Relaxed structures from a DFT study of these cases:
- a regular As-As bond with added F near the interface of Al2O3 on As-terminated In0.5Ga0.5As(001)
- a regular As-As bond near the interface of Al2O3 on As-terminated In0.5Ga0.5As(001)

They can include metastable forms and reference structures, such as a clean host or a free molecule. Learned potentials proposed many of the starting structures, and made any amorphous part.

A periodic cell (Al58As56FGa24H4In24O81, charge +2, net moment 1 μB), relaxed in r2SCAN:
248
Lattice="11.849 0 0 0 11.7451 0 -0.5169 -0.4714 31.2563" pbc="T T T"
As 0.905 0.727 0.232
As 4.135 4.719 0.203
As 7.97 2.097 0.251
As 8.145 7.715 0.277
As 10.64 4.851 0.405
H 5.223 5.763 0.406
As 0.659 6.517 0.47
As 9.59 9.706 0.64
As 3.972 9.911 0.641
In 11.797 2.778 1.55
Ga 8.533 0.03 1.733
In 5.742 2.977 1.651
In 5.971 8.637 1.681
Ga 2.606 11.661 1.729
Ga 2.582 5.696 1.86
Ga 9.028 5.944 1.89
In 11.671 8.613 1.864
As 4.141 1.395 3.058
As 10.084 1.417 3.096
As 7.389 4.442 3.097
As 4.114 7.247 3.104
As 1.406 4.131 3.296
As 1.404 10.131 3.258
As 7.311 10.223 3.266
As 10.15 7.312 3.527
Ga 8.69 2.86 4.565
In 5.718 5.785 4.624
In 11.601 11.651 4.626
In 5.658 -0.053 4.653
Ga 2.857 2.789 4.692
Ga 2.804 8.689 4.672
In 11.724 5.666 4.775
Ga 8.693 8.789 4.792
As 1.43 1.318 6.094
As 7.326 1.401 6.065
As 4.184 4.285 6.13
As 10.018 4.253 6.143
As 1.459 7.22 6.145
As 7.287 7.259 6.129
As 4.114 10.189 6.132
As 10.077 10.224 6.197
Ga 8.674 -0.055 7.569
In 5.768 2.827 7.61
In 11.674 2.789 7.557
Ga 2.802 5.749 7.574
Ga 8.663 5.771 7.575
In 5.712 8.726 7.6
In 11.676 8.686 7.605
Ga 2.747 11.626 7.612
As 10.058 1.357 9.031
As 1.405 4.3 9.005
As 4.14 7.208 9.034
As 10.028 7.233 9.05
As 7.316 10.213 9.026
As 4.136 1.361 9.058
As 7.327 4.318 9.083
As 1.402 10.159 9.089
In 5.74 -0.099 10.537
In 11.618 -0.117 10.522
Ga 8.724 2.829 10.481
Ga 2.769 2.864 10.478
In 11.616 5.712 10.481
In 5.703 5.774 10.546
Ga 2.775 8.644 10.489
Ga 8.644 8.729 10.49
As 1.364 1.434 11.911
As 1.384 7.17 11.924
As 4.175 10.08 11.932
As 7.362 1.399 11.972
As 10.063 4.232 11.992
As 4.105 4.301 12.025
As 7.29 7.262 11.989
As 9.987 10.191 11.983
Ga 2.763 -0.12 13.184
In 11.577 8.607 13.313
In 5.812 2.886 13.45
Ga 8.641 5.716 13.353
Ga 8.693 -0.028 13.488
In -0.186 2.813 13.531
Ga 2.679 5.74 13.472
In 5.729 8.692 13.556
As 4.154 1.264 14.646
As 1.243 10.306 14.556
As 10.043 7.085 14.782
As 7.309 4.418 14.985
As 3.987 7.238 14.954
As 7.398 10.204 14.967
As 10.069 1.401 15.084
As 1.379 4.263 15.072
Ga 2.545 8.918 16.044
Ga 2.89 2.626 16.228
In 5.73 -0.022 16.322
Ga 8.904 8.656 16.273
In -0.255 11.43 16.408
Ga 8.684 2.983 16.472
In 5.517 5.727 16.498
In 11.52 5.734 16.476
As 0.697 7.969 17.425
As 6.99 7.669 17.47
As 3.593 10.638 17.48
As 1.931 0.675 17.626
H 8.454 0.384 17.737
As 4.575 3.558 17.673
As 7.351 1.422 17.814
As 10.64 9.472 17.898
As 10.006 4.479 18.241
H 1.214 7.813 18.837
Al 3.056 3.939 19.423
O 1.436 4.629 19.738
O 9.566 -0.277 19.754
O 6.872 5.843 19.796
O 0.023 1.904 19.876
Al -0.128 3.704 19.86
Al 6.927 7.826 19.929
Al 1.612 1.009 20.05
Al 8.627 5.689 19.96
F 4.252 9.315 20.084
O 6.903 9.603 20.073
O 4.466 0.28 20.249
Al 7.441 1.7 20.296
O 2.788 2.408 20.431
O 8.773 7.458 20.401
Al 10.406 1.013 20.479
O 9.135 2.303 20.513
Al 8.261 10.654 20.523
O 3.847 5.129 20.556
Al 5.456 10.649 20.624
O 6.03 2.732 20.731
Al 4.462 1.854 20.824
Al 5.497 5.72 20.902
O 7.06 0.123 20.978
Al 2.149 5.81 21.043
O 1.156 -0.166 21.222
O 5.569 7.461 21.164
O 2.632 7.481 21.384
O 11.179 3.804 21.583
O 8.766 4.936 21.586
O 0.387 6.361 21.584
Al 9.839 8.224 21.662
Al 4.154 8.423 21.819
O -0.311 8.874 21.826
O 9.092 9.838 21.874
Al 9.343 3.296 22.006
O 4.848 10.078 22.209
O 10.537 0.731 22.257
Al 0.654 10.385 22.346
O 6.26 5.076 22.407
Al 1.1 7.837 22.362
O 4.338 2.62 22.514
Al 6.143 3.288 22.479
O 1.983 4.735 22.508
O 7.781 2.519 22.617
Al 0.177 4.974 22.621
Al 2.723 3.241 22.948
Al 7.931 5.872 22.907
O 9.286 7.142 22.99
O 1.942 9.398 23.004
Al 9.727 10.791 23.22
Al 11.412 1.825 23.351
O 1.258 2.381 23.38
O 4.103 7.75 23.644
O 10.096 2.983 23.67
Al 4.858 10.99 23.687
O 5.92 0.772 23.793
O 11.413 10.707 23.803
O 8.519 0.008 24.043
Al 7.518 1.458 24.015
O 1.238 7.299 24.071
O 3.569 0.511 24.196
O 7.085 7.016 24.228
O 6.092 3.172 24.32
O -0.398 5.154 24.316
O 8.32 4.831 24.37
Al 4.662 1.928 24.503
Al 2.625 8.563 24.524
O 9.071 9.413 24.542
O 6.187 10.041 24.484
Al 8.794 7.691 24.623
O 3.241 3.291 24.7
Al 5.371 7.208 24.726
Al 9.957 4.284 24.897
O 3.789 9.954 24.913
O -0.088 1.367 25.049
Al 6.669 4.665 25.089
Al 7.774 10.453 25.052
Al 1.485 2.326 25.29
O 5.096 5.502 25.264
Al 0.806 6.11 25.305
Al -0.153 -0.34 25.399
Al 3.031 -0.327 25.719
O 7.929 1.667 25.804
Al 3.622 4.627 25.85
O 2.447 5.864 25.947
O 1.348 10.721 25.949
O 9.554 6.948 25.969
Al 5.351 9.834 26.059
O 2.458 1.266 26.345
O 4.963 1.961 26.312
O 0.953 3.623 26.296
O 5.348 8.066 26.307
O 2.233 8.405 26.314
O 9.874 3.447 26.447
O 10.301 -0.023 26.498
Al 9.573 1.645 26.582
O 6.822 4.104 26.738
O 7.158 10.246 26.684
Al 6.591 2.337 26.756
O 0.29 6.689 26.914
O 4.44 11.104 26.933
Al 10.58 7.529 27.243
O 11.152 9.22 27.282
Al 1.14 9.515 27.333
O 3.52 3.841 27.478
Al 2.153 6.946 27.466
Al 3.519 2.023 27.569
Al 1.108 3.628 28.02
Al 5.232 7.581 28.026
Al 10.634 10.793 28.015
O 3.85 6.5 28.239
Al 9.708 3.689 28.286
Al 6.772 4.825 28.343
Al 7.711 10.005 28.343
O 9.411 1.908 28.361
O 6.929 2.02 28.426
O 6.616 6.56 28.431
O 8.424 8.451 28.435
O 0.477 11.097 28.401
O 1.873 2.116 28.669
O 11.357 4.082 28.718
O 1.69 5.284 28.709
O 1.79 8.413 28.683
Al 4.781 11.235 28.686
O 8.477 4.882 28.768
O 10.34 6.734 28.835
O 4.727 9.108 28.791
O 9.078 11.1 28.785
O 4.471 1.333 28.944
Al 3.634 4.876 28.984
Al 8.45 6.824 29.086
O 6.563 11.17 29.082
Al 8.041 0.813 29.209
O 5.443 4.089 29.23
O 2.994 11.017 29.21
Al -0.075 5.728 29.319
Al 1.561 0.438 29.358
Al 3.087 9.249 29.542
Al 5.706 2.352 29.699
H 9.494 9.41 30.466

A periodic cell (Al58As56FGa24H4In24O81, charge +1), relaxed in r2SCAN:
248
Lattice="11.849 0 0 0 11.7451 0 -0.5169 -0.4714 31.2563" pbc="T T T"
As 0.951 0.701 0.241
As 7.983 2.085 0.179
As 4.176 4.723 0.187
As 8.16 7.717 0.253
As 10.656 4.826 0.388
H 5.268 5.761 0.393
As 0.677 6.486 0.439
As 9.637 9.689 0.619
As 3.568 9.434 0.681
In 5.911 8.755 1.517
In -0.025 2.752 1.555
In 5.766 2.953 1.609
Ga 8.558 0.014 1.692
Ga 2.671 11.518 1.685
Ga 2.62 5.703 1.846
In 11.735 8.596 1.844
Ga 9.043 5.926 1.874
As 4.163 1.34 3.006
As 10.092 1.399 3.092
As 7.403 4.419 3.088
As 4.166 7.242 3.093
As 7.309 10.196 3.215
As 1.442 4.117 3.281
As 1.396 10.132 3.306
As 10.18 7.297 3.503
Ga 8.704 2.841 4.575
In 5.749 5.76 4.638
In 5.683 11.671 4.63
Ga 2.882 2.738 4.663
Ga 2.822 8.646 4.672
In 11.592 11.637 4.658
In 11.75 5.646 4.766
Ga 8.7 8.759 4.764
As 1.456 1.296 6.103
As 7.345 1.369 6.069
As 4.207 4.242 6.119
As 10.048 4.232 6.146
As 7.322 7.225 6.141
As 4.144 10.164 6.125
As 1.482 7.185 6.162
As 10.072 10.189 6.206
Ga 8.691 -0.085 7.598
In 5.799 2.796 7.632
In 11.71 2.772 7.582
Ga 2.834 5.704 7.594
Ga 8.705 5.737 7.617
In 5.745 8.705 7.612
In 11.696 8.657 7.619
Ga 2.783 11.592 7.63
As 10.092 1.329 9.047
As 1.439 4.27 9.038
As 4.181 7.175 9.039
As 4.168 1.332 9.081
As 7.357 4.278 9.111
As 10.074 7.201 9.089
As 1.435 10.122 9.106
As 7.344 10.182 9.055
Ga 2.804 2.83 10.533
Ga 8.761 2.781 10.539
Ga 2.824 8.604 10.527
Ga 8.686 8.699 10.54
In 5.783 -0.128 10.587
In 11.661 -0.146 10.559
In -0.175 5.689 10.552
In 5.734 5.744 10.589
As 1.398 1.397 11.953
As 7.402 1.355 12.03
As 10.102 4.199 12.031
As 1.469 7.127 11.988
As 7.328 7.228 12.021
As 4.22 10.047 11.967
As 10.03 10.163 12.02
As 4.148 4.268 12.064
Ga 2.817 -0.145 13.25
Ga 8.681 5.686 13.422
In -0.187 8.596 13.359
In 5.846 2.857 13.52
Ga 8.732 -0.092 13.582
In -0.151 2.774 13.595
Ga 2.769 5.698 13.594
In 5.782 8.647 13.624
As 1.352 10.243 14.618
As 4.235 1.204 14.7
As 10.108 7.081 14.796
As 7.349 4.375 15.038
As 10.122 1.339 15.142
As 1.422 4.205 15.135
As 4.098 7.196 15.079
As 7.408 10.166 15.058
Ga 2.699 8.944 16.173
Ga 2.951 2.529 16.287
Ga 8.994 8.645 16.332
In 5.612 -0.205 16.458
Ga 8.722 2.931 16.543
In 11.515 5.677 16.537
In -0.124 11.407 16.457
In 5.724 5.773 16.709
As 0.767 7.911 17.439
As 2.071 0.559 17.72
As 4.54 3.592 17.746
H 8.382 0.337 17.776
As 7.282 1.38 17.82
As 7.465 7.441 17.77
As 10.745 9.46 17.918
As 3.687 10.41 17.877
As 9.903 4.459 18.213
H 1.231 7.732 18.869
Al 2.922 3.967 19.41
O 9.544 -0.282 19.713
O 1.303 4.647 19.724
Al -0.24 3.697 19.83
O 6.598 5.821 19.786
O -0.022 1.894 19.872
Al 8.435 5.944 19.939
Al 1.566 1.02 20.068
Al 6.632 7.891 20.063
O 6.76 9.688 20.085
F 10.041 7.068 20.182
O 4.497 0.383 20.32
Al 7.422 1.763 20.288
Al 10.361 1.01 20.467
O 9.121 2.311 20.491
O 2.697 2.451 20.472
Al 8.265 10.629 20.49
O 3.672 5.132 20.574
O 6.013 2.799 20.708
Al 5.6 10.903 20.748
Al 4.421 1.993 20.771
Al 5.286 5.775 20.91
O 7.125 0.163 21.035
O 5.126 7.561 21.013
Al 2.002 5.81 21.055
O 7.93 7.38 21.209
O 1.191 -0.168 21.252
O 2.489 7.489 21.416
O 8.65 4.953 21.472
O 11.107 3.811 21.565
Al 9.82 8.094 21.637
O 0.312 6.355 21.658
O 9.107 9.775 21.794
Al 9.273 3.374 21.947
O -0.329 8.902 21.888
Al 3.913 8.396 22.041
O 4.666 10.073 22.052
O 10.515 0.707 22.235
Al 0.67 10.372 22.349
Al 6.124 3.393 22.435
O 6.12 5.187 22.406
Al 0.988 7.814 22.438
O 4.303 2.675 22.487
O 1.884 4.716 22.52
O 7.729 2.545 22.555
Al 0.083 4.955 22.641
Al 7.889 6.121 22.671
Al 2.655 3.226 22.902
O 1.981 9.363 23.009
O 9.505 7.062 23.075
Al 9.739 10.719 23.166
Al 11.329 1.839 23.335
O 1.2 2.349 23.39
O 10.021 3.012 23.625
Al 4.764 10.987 23.611
O 5.871 0.754 23.702
O 4.046 7.728 23.725
O 11.428 10.737 23.795
O 8.474 -0.048 23.922
Al 7.494 1.421 23.904
O 3.522 0.523 24.143
O 7.103 7.159 24.152
O 1.166 7.324 24.161
O 6.059 3.182 24.266
O 8.266 4.93 24.261
O 11.424 5.127 24.348
Al 4.634 1.948 24.417
O 6.117 10.025 24.375
O 9.078 9.393 24.492
Al 8.857 7.651 24.604
Al 2.56 8.553 24.592
O 3.2 3.314 24.662
Al 5.412 7.237 24.726
Al 9.858 4.342 24.831
O 3.745 9.969 24.874
Al 7.731 10.403 24.932
Al 6.668 4.679 24.992
O -0.209 1.433 25.083
O 5.113 5.535 25.239
Al 1.435 2.37 25.271
Al -0.173 -0.31 25.383
Al 0.778 6.048 25.358
Al 2.999 -0.301 25.682
O 7.942 1.665 25.689
Al 3.626 4.65 25.805
O 1.326 10.739 25.936
O 2.454 5.894 25.954
O 9.555 6.939 26.004
Al 5.322 9.86 25.998
O 4.957 1.95 26.235
O 2.423 1.295 26.3
O 0.951 3.679 26.288
O 5.336 8.1 26.297
O 9.834 3.488 26.377
O 2.23 8.437 26.357
O 10.273 -0.054 26.463
Al 9.61 1.661 26.462
Al 6.601 2.342 26.645
O 7.131 10.255 26.582
O 6.826 4.111 26.655
O 4.401 11.109 26.893
O 0.292 6.664 26.986
Al 10.576 7.541 27.263
O 11.159 9.222 27.298
O 3.542 3.849 27.431
Al 1.138 9.548 27.363
Al 3.529 2.033 27.504
Al 2.162 6.972 27.483
Al 1.105 3.631 28.016
Al 5.228 7.606 28.017
Al 10.628 10.806 27.989
Al 9.698 3.699 28.201
O 3.852 6.517 28.238
O 9.426 1.909 28.261
O 6.935 2.025 28.326
Al 6.773 4.827 28.264
Al 7.697 10.019 28.251
O 6.605 6.562 28.397
O 8.393 8.461 28.388
O 0.472 11.122 28.388
O 1.874 2.119 28.643
Al 4.765 11.224 28.645
O 11.341 4.102 28.672
O 8.471 4.884 28.715
O 1.714 5.255 28.718
O 1.785 8.429 28.696
O 9.065 11.097 28.742
O 4.725 9.133 28.788
O 4.472 1.336 28.881
O 10.319 6.756 28.853
Al 3.646 4.873 28.951
O 6.556 11.183 28.993
Al 8.05 0.828 29.112
Al 8.429 6.833 29.057
O 5.457 4.086 29.177
O 3 11.02 29.222
Al -0.07 5.75 29.256
Al 1.575 0.444 29.353
Al 5.725 2.344 29.612
Al 3.091 9.249 29.582
H 9.522 9.408 30.44

A periodic cell (Al58As56FGa24H4In24O81, charge -1), relaxed in r2SCAN:
248
Lattice="11.849 0 0 0 11.7451 0 -0.5169 -0.4714 31.2563" pbc="T T T"
As 0.962 0.744 0.224
As 7.962 2.104 0.167
As 4.172 4.723 0.178
As 8.13 7.725 0.253
As 10.67 4.833 0.39
H 5.276 5.751 0.373
As 0.692 6.499 0.473
As 3.514 9.37 0.621
As 9.618 9.69 0.622
In -0.017 2.762 1.559
In 5.76 2.95 1.64
In 5.829 8.718 1.554
Ga 2.689 11.477 1.597
Ga 8.55 0.013 1.705
Ga 2.655 5.716 1.879
Ga 9.034 5.932 1.857
In 11.719 8.605 1.865
As 4.153 1.31 2.997
As 10.108 1.382 3.095
As 7.418 4.406 3.105
As 4.216 7.188 3.176
As 7.294 10.177 3.202
As 1.458 4.115 3.29
As 1.425 10.128 3.287
As 10.173 7.281 3.506
Ga 8.72 2.821 4.573
In 5.691 11.662 4.634
Ga 2.89 2.717 4.667
In 5.751 5.71 4.687
Ga 2.836 8.637 4.668
In 11.617 11.61 4.657
In 11.756 5.638 4.774
Ga 8.692 8.743 4.764
As 1.464 1.277 6.119
As 7.36 1.35 6.082
As 4.158 10.147 6.138
As 4.215 4.186 6.163
As 10.064 4.212 6.156
As 1.495 7.176 6.167
As 7.337 7.206 6.163
As 10.084 10.164 6.204
Ga 8.708 -0.108 7.6
In 11.72 2.756 7.595
Ga 2.84 5.687 7.597
Ga 8.723 5.725 7.619
In 11.708 8.638 7.632
In 5.754 8.684 7.626
Ga 2.795 11.573 7.64
In 5.807 2.755 7.66
As 4.188 1.286 9.119
As 10.107 1.303 9.062
As 1.457 4.25 9.058
As 7.378 4.26 9.119
As 4.19 7.15 9.059
As 10.098 7.17 9.109
As 1.452 10.098 9.124
As 7.366 10.154 9.071
Ga 2.824 2.808 10.543
Ga 8.778 2.772 10.538
Ga 2.839 8.582 10.549
In -0.15 5.668 10.577
In 5.751 5.718 10.596
Ga 8.706 8.67 10.551
In 5.802 11.575 10.614
In 11.671 11.575 10.569
As 7.426 1.341 12.035
As 1.423 1.366 11.967
As 1.491 7.103 12.026
As 7.345 7.198 12.039
As 4.246 10.002 12.009
As 10.058 10.123 12.037
As 4.173 4.241 12.087
As 10.121 4.174 12.055
Ga 2.838 -0.171 13.263
Ga 8.698 5.664 13.438
In -0.175 8.569 13.393
In 5.869 2.827 13.532
Ga 8.745 -0.115 13.563
In -0.12 2.751 13.605
Ga 2.808 5.677 13.623
In 5.798 8.597 13.664
As 4.253 1.176 14.73
As 1.395 10.204 14.654
As 10.11 7.06 14.831
As 10.152 1.298 15.136
As 7.367 4.342 15.06
As 7.45 10.145 15.05
As 1.45 4.177 15.164
As 4.145 7.129 15.156
Ga 2.734 8.901 16.211
Ga 2.959 2.486 16.32
Ga 8.981 8.638 16.358
Ga 8.773 2.894 16.524
In 11.521 5.645 16.544
In -0.097 11.379 16.469
In 5.633 11.483 16.45
In 5.802 5.724 16.793
As 0.777 7.881 17.458
H 8.403 0.298 17.766
As 2.088 0.536 17.769
As 7.309 1.346 17.79
As 4.542 3.519 17.824
As 7.526 7.407 17.843
As 10.762 9.443 17.932
As 3.721 10.382 17.92
As 9.924 4.407 18.212
H 1.232 7.699 18.892
Al 2.903 3.985 19.429
O 9.528 -0.285 19.723
O 1.289 4.658 19.724
Al -0.245 3.679 19.818
O 6.556 5.811 19.81
O -0.011 1.877 19.904
Al 8.405 5.963 19.875
Al 1.584 1.024 20.115
Al 6.61 7.911 20.056
O 6.735 9.709 20.098
Al 7.44 1.759 20.237
F 10.033 7.083 20.188
O 4.478 0.438 20.313
Al 10.362 0.998 20.472
O 9.128 2.301 20.499
Al 8.24 10.638 20.5
O 2.669 2.498 20.59
O 3.656 5.158 20.583
Al 4.459 2.07 20.694
O 6.075 2.827 20.689
Al 5.567 10.936 20.72
Al 5.266 5.801 20.939
O 7.105 0.185 21.024
Al 1.983 5.836 21.048
O 5.109 7.585 21.026
O 7.907 7.399 21.213
O 1.201 -0.168 21.287
O 8.639 4.965 21.439
O 2.468 7.516 21.403
O 11.1 3.82 21.552
Al 9.789 8.104 21.63
O 0.298 6.368 21.653
O 9.084 9.788 21.803
Al 9.269 3.392 21.933
O -0.352 8.917 21.894
Al 3.888 8.429 22.032
O 4.636 10.11 22.034
O 10.518 0.684 22.239
Al 6.149 3.404 22.424
O 6.119 5.203 22.425
Al 0.968 7.827 22.432
Al 0.648 10.379 22.367
O 4.354 2.706 22.452
O 1.882 4.735 22.505
O 7.747 2.565 22.579
Al 0.083 4.958 22.626
Al 7.889 6.131 22.643
Al 2.657 3.207 22.762
O 1.967 9.373 23.007
O 9.49 7.075 23.073
Al 9.729 10.725 23.174
Al 11.341 1.844 23.308
O 1.203 2.367 23.319
O 10.033 3.011 23.611
Al 4.753 11.014 23.595
O 5.866 0.769 23.711
O 4.033 7.75 23.712
O 11.412 10.727 23.818
O 8.464 -0.037 23.931
Al 7.487 1.437 23.911
O 3.512 0.552 24.116
O 1.162 7.33 24.146
O 8.278 4.937 24.245
O 7.09 7.15 24.164
O 6.067 3.199 24.265
O 11.412 5.139 24.327
Al 4.625 1.983 24.388
O 6.1 10.032 24.355
O 9.056 9.396 24.49
O 3.185 3.328 24.598
Al 8.841 7.652 24.605
Al 2.549 8.567 24.582
Al 5.393 7.248 24.715
Al 9.861 4.333 24.813
O 3.731 9.996 24.857
Al 7.711 10.408 24.919
O -0.151 1.446 25.038
Al 6.666 4.716 24.961
Al 1.466 2.41 25.205
O 5.094 5.546 25.217
Al 0.78 6.045 25.337
Al -0.165 -0.272 25.381
Al 2.994 -0.266 25.662
O 7.917 1.68 25.699
Al 3.606 4.657 25.764
O 2.458 5.922 25.934
O 1.328 10.769 25.934
O 9.531 6.962 26.017
Al 5.302 9.876 25.98
O 4.933 1.999 26.216
O 0.959 3.72 26.233
O 2.42 1.332 26.27
O 5.312 8.117 26.28
O 2.221 8.465 26.341
O 9.828 3.494 26.371
O 10.278 0.001 26.456
Al 9.562 1.682 26.488
Al 6.574 2.388 26.632
O 6.826 4.154 26.634
O 7.111 10.257 26.569
O 0.289 6.694 26.938
O 4.404 11.152 26.859
Al 10.583 7.552 27.255
O 11.143 9.248 27.282
O 3.514 3.881 27.409
Al 1.128 9.577 27.35
Al 3.51 2.066 27.487
Al 2.141 6.999 27.468
Al 1.097 3.671 27.969
Al 5.207 7.637 28.006
Al 10.61 10.83 27.977
Al 9.684 3.727 28.202
Al 6.761 4.867 28.244
O 3.832 6.549 28.232
Al 7.678 10.041 28.241
O 9.395 1.942 28.274
O 6.909 2.06 28.312
O 6.591 6.6 28.382
O 8.384 8.491 28.401
O 0.45 11.152 28.372
O 1.851 2.153 28.606
O 11.333 4.122 28.645
Al 4.748 11.258 28.616
O 8.459 4.917 28.705
O 1.691 5.287 28.703
O 1.769 8.463 28.673
O 4.71 9.178 28.748
O 9.041 11.13 28.714
O 4.455 1.372 28.864
Al 3.629 4.903 28.937
O 10.327 6.775 28.852
O 6.539 11.215 28.97
Al 8.012 0.852 29.111
O 5.44 4.124 29.148
Al 8.424 6.864 29.068
O 2.977 11.059 29.166
Al 1.553 0.481 29.33
Al -0.091 5.744 29.313
Al 5.703 2.384 29.609
Al 3.076 9.293 29.565
H 9.524 9.41 30.447

A periodic cell (Al58As56FGa24H4In24O81, charge +1), relaxed in r2SCAN:
248
Lattice="11.849 0 0 0 11.7451 0 -0.5169 -0.4714 31.2563" pbc="T T T"
As 0.912 0.713 0.222
As 4.145 4.725 0.218
As 7.984 2.098 0.273
As 8.11 7.723 0.276
As 10.625 4.809 0.418
H 5.249 5.745 0.445
As 0.648 6.473 0.515
As 3.457 9.322 0.62
As 9.587 9.686 0.663
In 5.78 8.709 1.55
In 11.794 2.732 1.561
Ga 2.635 11.437 1.587
Ga 8.515 0 1.746
In 5.713 2.924 1.668
Ga 2.609 5.703 1.907
Ga 8.989 5.917 1.871
In 11.676 8.584 1.886
As 4.09 1.286 2.991
As 10.074 1.371 3.118
As 7.366 4.396 3.112
As 4.165 7.183 3.186
As 7.236 10.162 3.209
As 1.405 4.093 3.297
As 1.378 10.11 3.292
As 10.121 7.266 3.521
Ga 8.667 2.814 4.562
In 5.627 11.648 4.621
Ga 2.836 2.696 4.655
In 5.688 5.691 4.674
Ga 2.778 8.622 4.663
In 11.57 11.589 4.651
In 11.701 5.617 4.765
Ga 8.632 8.733 4.75
As 1.406 1.262 6.107
As 7.294 1.344 6.064
As 9.997 4.208 6.15
As 7.266 7.199 6.137
As 4.085 10.144 6.127
As 4.148 4.176 6.152
As 1.43 7.163 6.158
As 10.021 10.154 6.192
Ga 8.64 -0.111 7.556
In 5.737 2.743 7.629
In 11.655 2.742 7.552
Ga 2.773 5.677 7.569
Ga 8.645 5.73 7.574
In 11.636 8.625 7.6
In 5.672 8.667 7.579
Ga 2.724 11.567 7.617
As 10.035 1.295 9.026
As 1.38 4.239 9.018
As 4.119 7.147 9.034
As 7.273 10.156 9.017
As 4.111 1.284 9.094
As 7.294 4.275 9.079
As 9.996 7.182 9.075
As 1.381 10.084 9.1
Ga 8.711 2.798 10.445
Ga 2.743 2.805 10.488
In 11.59 5.652 10.483
Ga 2.772 8.579 10.508
Ga 8.569 8.668 10.478
In 11.605 11.573 10.514
In 5.679 5.728 10.561
In 5.699 11.538 10.554
As 1.347 1.362 11.923
As 7.307 1.379 11.943
As 1.357 7.106 11.917
As 4.088 4.237 12.028
As 10.04 4.162 11.999
As 7.262 7.216 12.03
As 4.167 9.999 12.004
As 9.949 10.1 11.993
Ga 2.753 -0.161 13.225
Ga 8.936 0.173 13.263
In 11.594 8.559 13.333
Ga 8.624 5.649 13.362
In -0.214 2.73 13.538
In 5.774 2.84 13.492
Ga 2.628 5.65 13.458
In 5.649 8.532 13.655
As 1.217 10.256 14.57
As 4.208 1.156 14.682
As 10.11 6.965 14.768
As 7.279 4.384 14.995
As 3.852 7.142 14.971
As 10.025 1.316 15.147
As 1.378 4.145 15.056
As 7.03 9.608 15.688
Ga 2.615 8.994 16.076
Ga 2.895 2.528 16.209
Ga 8.59 2.934 16.508
In -0.256 5.647 16.488
In 5.465 5.71 16.47
Ga 9.113 8.355 16.468
In -0.26 11.332 16.453
In 5.441 -0.202 16.575
As 6.908 7.75 17.376
As 0.796 7.872 17.427
As 1.882 0.666 17.616
As 4.562 3.539 17.65
H 8.369 0.306 17.742
As 7.265 1.346 17.819
As 3.399 10.501 17.837
As 10.756 9.346 18.009
As 9.997 4.462 18.231
H 1.326 7.662 18.829
Al 3.065 3.956 19.407
O 9.621 -0.249 19.739
O 1.451 4.656 19.732
O 6.887 5.917 19.71
O 0.026 1.956 19.898
Al -0.12 3.747 19.865
Al 8.641 5.723 19.935
Al 6.948 7.879 19.901
Al 1.603 1.045 20.028
O 6.953 9.647 20.057
F 4.343 9.298 20.15
O 4.522 0.306 20.304
Al 7.448 1.719 20.279
O 2.807 2.423 20.401
O 8.793 7.493 20.371
Al 10.421 1.055 20.49
O 9.137 2.333 20.519
O 3.876 5.162 20.518
Al 8.313 10.691 20.514
O 6.051 2.759 20.736
Al 5.516 10.682 20.662
Al 4.473 1.889 20.836
Al 5.532 5.75 20.861
O 7.117 0.148 21.003
Al 2.183 5.842 21.031
O 1.158 -0.124 21.214
O 5.64 7.48 21.178
O 2.685 7.504 21.392
O 11.182 3.868 21.582
O 8.762 4.976 21.563
O 0.423 6.401 21.566
Al 9.869 8.253 21.642
Al 4.218 8.443 21.838
O -0.281 8.905 21.817
O 9.128 9.868 21.867
Al 9.353 3.339 22.006
O 4.913 10.101 22.241
O 10.55 0.779 22.266
Al 1.142 7.877 22.343
Al 0.672 10.421 22.341
O 6.281 5.107 22.369
O 4.345 2.672 22.51
Al 6.16 3.323 22.482
O 2.008 4.77 22.496
O 7.803 2.571 22.64
Al 0.203 5.025 22.618
Al 7.936 5.912 22.898
Al 2.741 3.286 22.976
O 9.303 7.176 22.972
O 1.971 9.441 22.991
Al 9.742 10.811 23.231
Al 11.426 1.867 23.362
O 1.273 2.429 23.395
O 4.139 7.786 23.65
O 10.119 3.035 23.673
Al 4.892 11.037 23.703
O 5.943 0.826 23.791
O 11.431 10.74 23.8
Al 7.546 1.494 24.022
O 1.273 7.334 24.046
O 8.546 0.043 24.055
O 3.597 0.556 24.204
O 7.106 7.064 24.216
O 6.097 3.226 24.319
O -0.372 5.201 24.314
O 8.335 4.877 24.369
Al 4.686 1.973 24.518
Al 2.656 8.608 24.51
O 9.093 9.447 24.535
O 6.22 10.104 24.511
Al 8.819 7.722 24.613
O 3.265 3.334 24.716
Al 5.399 7.246 24.742
Al 9.98 4.334 24.905
O 3.819 9.996 24.912
O -0.072 1.399 25.054
Al 6.694 4.694 25.109
Al 7.81 10.492 25.078
Al 1.499 2.357 25.309
O 5.126 5.542 25.281
Al 0.83 6.171 25.296
Al -0.137 -0.31 25.401
Al 3.058 -0.289 25.724
O 7.945 1.704 25.813
Al 3.646 4.668 25.871
O 2.461 5.894 25.946
O 1.373 10.758 25.93
O 9.581 6.983 25.961
Al 5.379 9.874 26.076
O 4.988 2.003 26.323
O 0.964 3.645 26.316
O 5.374 8.107 26.316
O 2.253 8.438 26.279
O 2.484 1.301 26.354
O 10.315 0.011 26.5
O 9.889 3.489 26.453
Al 9.592 1.683 26.592
O 7.196 10.27 26.704
Al 6.614 2.367 26.785
O 6.847 4.133 26.754
O 0.309 6.741 26.897
O 4.466 11.147 26.938
Al 10.596 7.564 27.253
O 11.17 9.261 27.272
Al 1.165 9.55 27.313
O 3.538 3.877 27.494
Al 2.169 6.996 27.46
Al 3.539 2.056 27.588
Al 1.129 3.659 28.038
Al 5.246 7.625 28.042
Al 10.665 10.83 28.023
O 3.868 6.534 28.232
Al 9.729 3.722 28.304
O 9.433 1.941 28.366
Al 6.791 4.869 28.357
O 6.634 6.603 28.435
O 8.473 8.473 28.437
Al 7.748 10.027 28.363
O 0.513 11.136 28.377
O 6.956 2.052 28.451
O 1.819 8.462 28.637
O 1.899 2.146 28.684
O -0.471 4.11 28.734
O 1.704 5.321 28.722
Al 4.803 11.253 28.7
O 8.498 4.921 28.774
O 10.378 6.759 28.846
O 4.751 9.162 28.79
O 9.11 11.129 28.799
O 4.504 1.365 28.949
Al 3.648 4.918 29.002
Al 8.479 6.855 29.121
O 6.594 11.195 29.09
Al 8.062 0.835 29.232
O 5.466 4.126 29.243
O 3.028 11.057 29.233
Al 1.587 0.459 29.37
Al -0.052 5.748 29.36
Al 3.099 9.283 29.574
Al 5.725 2.386 29.723
H 9.508 9.411 30.495
